Relaxed surfaces of Ba3VO5 (I4/mcm)

Miller indices refer to the conventional cell with roughly a = 7.3 Å, c = 11.9 Å. A slab's termination, or an adsorbate's site, needn't be the most stable one. Unless it was free, the lattice is the bulk crystal's, which may come from another functional.

A (112) slab (12 Ba, 20 O and 4 V atoms), relaxed in r2SCAN+U with the first 12 atoms held:
36
Lattice="7.8594 0 0 0 10.2805 0 0 0 23.5769" pbc="T T F"
Ba 2.888 2.57 9.143
O 0.278 1.174 9.326
O 0.278 3.966 9.326
O 7.224 7.71 10.382
Ba 5.611 0 10.539
Ba 5.611 5.14 10.539
Ba 1.681 5.864 10.539
Ba 1.681 9.557 10.539
O 3.997 7.71 10.696
O 3.084 1.174 11.752
O 3.084 3.966 11.752
Ba 0.473 2.57 11.936
Ba 5.128 0.768 6.712
O 7.43 2.021 6.855
Ba 1.041 10.204 6.932
Ba 3.847 7.182 7.766
O 6.403 9.099 8.033
O 3.186 0.163 8.155
O 6.359 6.357 8.176
O 1.056 7.798 8.233
V 7.301 2.583 8.525
V 7.228 7.705 8.655
O 5.529 2.32 8.87
O 3.499 5.186 8.965
O 7.724 10.237 12.113
O 5.692 2.82 12.209
V 3.994 7.719 12.424
V 3.92 2.558 12.554
O 2.307 7.634 12.848
O 0.175 4.984 12.916
O 4.868 9.064 12.903
O 4.813 6.321 13.045
Ba 7.377 8.24 13.313
Ba 2.32 5.219 14.144
O 3.791 3.122 14.223
Ba 6.095 4.376 14.363

A (112) slab with H added as an adsorbate (12 Ba, 1 H, 20 O and 4 V atoms, net moment 1 μB), relaxed in r2SCAN+U with the first 12 atoms held:
37
Lattice="7.8594 0 0 0 10.2805 0 0 0 23.5769" pbc="T T F"
Ba 5.128 0.768 6.713
O 7.43 2.021 6.856
Ba 1.041 10.204 6.932
Ba 3.847 7.182 7.767
O 6.403 9.099 8.034
O 3.186 0.163 8.156
O 6.359 6.357 8.177
O 1.056 7.798 8.234
V 7.301 2.583 8.526
V 7.228 7.705 8.656
O 5.529 2.32 8.871
O 3.499 5.186 8.966
Ba 2.941 2.708 9.089
O 0.372 1.234 9.37
O 0.085 3.934 9.504
O 7.245 7.739 10.39
Ba 5.594 0.012 10.504
Ba 5.531 5.081 10.479
Ba 1.616 5.887 10.455
O 3.914 7.861 10.472
Ba 1.813 9.597 10.543
O 3.271 1.244 11.428
O 2.887 3.918 11.659
Ba 0.425 2.596 11.824
O 5.684 2.772 12.163
V 4.024 7.692 12.288
O 7.757 0.006 12.351
V 3.898 2.607 12.426
O 2.255 7.509 12.65
O 5.112 8.968 12.729
O 0.098 5.028 12.875
H 7.095 0.222 13.019
O 4.835 6.21 13.001
Ba 7.346 7.704 13.162
Ba 2.338 5.25 14.049
O 3.718 3.082 14.106
Ba 6.036 4.33 14.34

A (112) slab with H added as an adsorbate (12 Ba, 1 H, 20 O and 4 V atoms, net moment 1 μB), relaxed in r2SCAN+U with the first 12 atoms held:
37
Lattice="7.8594 0 0 0 10.2805 0 0 0 23.5769" pbc="T T F"
Ba 5.128 0.768 6.713
O 7.43 2.021 6.856
Ba 1.041 10.204 6.932
Ba 3.847 7.182 7.767
O 6.403 9.099 8.034
O 3.186 0.163 8.156
O 6.359 6.357 8.177
O 1.056 7.798 8.234
V 7.301 2.583 8.526
V 7.228 7.705 8.656
O 5.529 2.32 8.871
O 3.499 5.186 8.966
Ba 2.928 2.691 9.118
O 0.407 1.246 9.319
O 0.068 3.929 9.533
O 7.225 7.702 10.385
Ba 5.713 0.083 10.542
Ba 5.566 5.063 10.455
Ba 1.566 5.818 10.513
Ba 1.848 9.625 10.485
O 4.01 7.728 10.599
O 3.344 1.234 11.317
Ba 0.406 2.433 11.914
O 2.802 3.951 11.854
O 7.827 10.245 12.103
O 5.739 2.936 12.282
V 4.007 7.722 12.323
V 3.933 2.561 12.437
O 2.328 7.676 12.769
O 4.888 9.053 12.835
O 0.12 5.238 12.949
O 4.774 6.301 12.954
Ba 7.414 8.168 13.19
Ba 2.285 5.278 14.078
Ba 6.14 4.503 14.313
O 3.648 3.017 14.396
H 3.751 2.299 15.027

A (112) slab with H added as an adsorbate (12 Ba, 1 H, 20 O and 4 V atoms, net moment 1 μB), relaxed in r2SCAN+U with the first 12 atoms held:
37
Lattice="7.8594 0 0 0 10.2805 0 0 0 23.5769" pbc="T T F"
Ba 5.128 0.768 6.713
O 7.43 2.021 6.856
Ba 1.041 10.204 6.932
Ba 3.847 7.182 7.767
O 6.403 9.099 8.034
O 3.186 0.163 8.156
O 6.359 6.357 8.177
O 1.056 7.798 8.234
V 7.301 2.583 8.526
V 7.228 7.705 8.656
O 5.529 2.32 8.871
O 3.499 5.186 8.966
Ba 2.922 2.714 9.121
O 0.421 1.242 9.306
O 0.087 3.928 9.512
Ba 5.588 5.08 10.448
O 7.216 7.704 10.382
Ba 1.539 5.835 10.496
Ba 1.86 9.623 10.474
Ba 5.718 0.095 10.56
O 3.964 7.7 10.636
O 3.346 1.257 11.455
O 2.816 3.904 11.754
Ba 0.433 2.366 12.031
O 7.824 10.207 12.048
O 5.707 2.874 12.112
V 3.94 2.628 12.441
V 3.978 7.688 12.365
O 0.059 5.402 12.835
O 2.313 7.664 12.836
O 4.885 9.013 12.859
O 4.745 6.266 12.982
Ba 7.402 8.084 13.108
Ba 2.231 5.088 14.034
O 3.852 3.093 14.127
Ba 6.154 4.338 14.25
H 0.51 3.199 14.799

A (112) slab with H added as an adsorbate (12 Ba, 1 H, 20 O and 4 V atoms, net moment 1 μB), relaxed in r2SCAN+U with the first 12 atoms held:
37
Lattice="7.8594 0 0 0 10.2805 0 0 0 23.5769" pbc="T T F"
Ba 5.128 0.768 6.713
O 7.43 2.021 6.856
Ba 1.041 10.204 6.932
Ba 3.847 7.182 7.767
O 6.403 9.099 8.034
O 3.186 0.163 8.156
O 6.359 6.357 8.177
O 1.056 7.798 8.234
V 7.301 2.583 8.526
V 7.228 7.705 8.656
O 5.529 2.32 8.871
O 3.499 5.186 8.966
Ba 2.937 2.708 9.09
O 0.373 1.234 9.368
O 0.084 3.934 9.506
O 7.249 7.727 10.392
Ba 5.582 0.006 10.49
Ba 5.532 5.078 10.477
Ba 1.613 5.883 10.456
O 3.916 7.875 10.474
Ba 1.801 9.596 10.546
O 3.273 1.245 11.431
O 2.888 3.916 11.657
Ba 0.425 2.59 11.832
O 5.683 2.776 12.163
O 7.749 0.008 12.347
V 4.027 7.699 12.288
V 3.9 2.607 12.428
O 2.257 7.512 12.649
O 5.115 8.973 12.731
O 0.101 5.024 12.885
H 7.029 0.19 12.965
O 4.84 6.216 12.998
Ba 7.343 7.703 13.169
Ba 2.338 5.254 14.05
O 3.716 3.084 14.106
Ba 6.034 4.333 14.343

A (112) slab (12 Ba, 20 O and 4 V atoms, net moment 2 μB), relaxed in r2SCAN+U with the first 12 atoms held:
36
Lattice="7.8594 0 0 0 10.2805 0 0 0 23.5769" pbc="T T F"
Ba 5.128 0.768 6.713
O 7.43 2.021 6.856
Ba 1.041 10.204 6.932
Ba 3.847 7.182 7.767
O 6.403 9.099 8.034
O 3.186 0.163 8.156
O 6.359 6.357 8.177
O 1.056 7.798 8.234
V 7.301 2.583 8.526
V 7.228 7.705 8.656
O 5.529 2.32 8.871
O 3.499 5.186 8.966
Ba 2.937 2.705 9.114
O 0.411 1.246 9.326
O 0.083 3.929 9.516
Ba 5.568 5.055 10.441
O 7.232 7.697 10.386
Ba 1.559 5.83 10.498
Ba 1.846 9.625 10.504
Ba 5.716 0.101 10.583
O 4.003 7.718 10.576
O 3.324 1.276 11.452
O 2.881 3.936 11.693
Ba 0.427 2.437 11.904
O 7.824 10.223 12.111
O 5.696 2.845 12.155
V 4.011 7.679 12.302
V 3.922 2.647 12.448
O 2.328 7.613 12.742
O 4.89 9.014 12.815
O 0.148 5.025 12.917
O 4.802 6.265 12.915
Ba 7.402 8.146 13.205
O 3.761 3.136 14.13
Ba 2.295 5.231 14.09
Ba 6.097 4.401 14.326
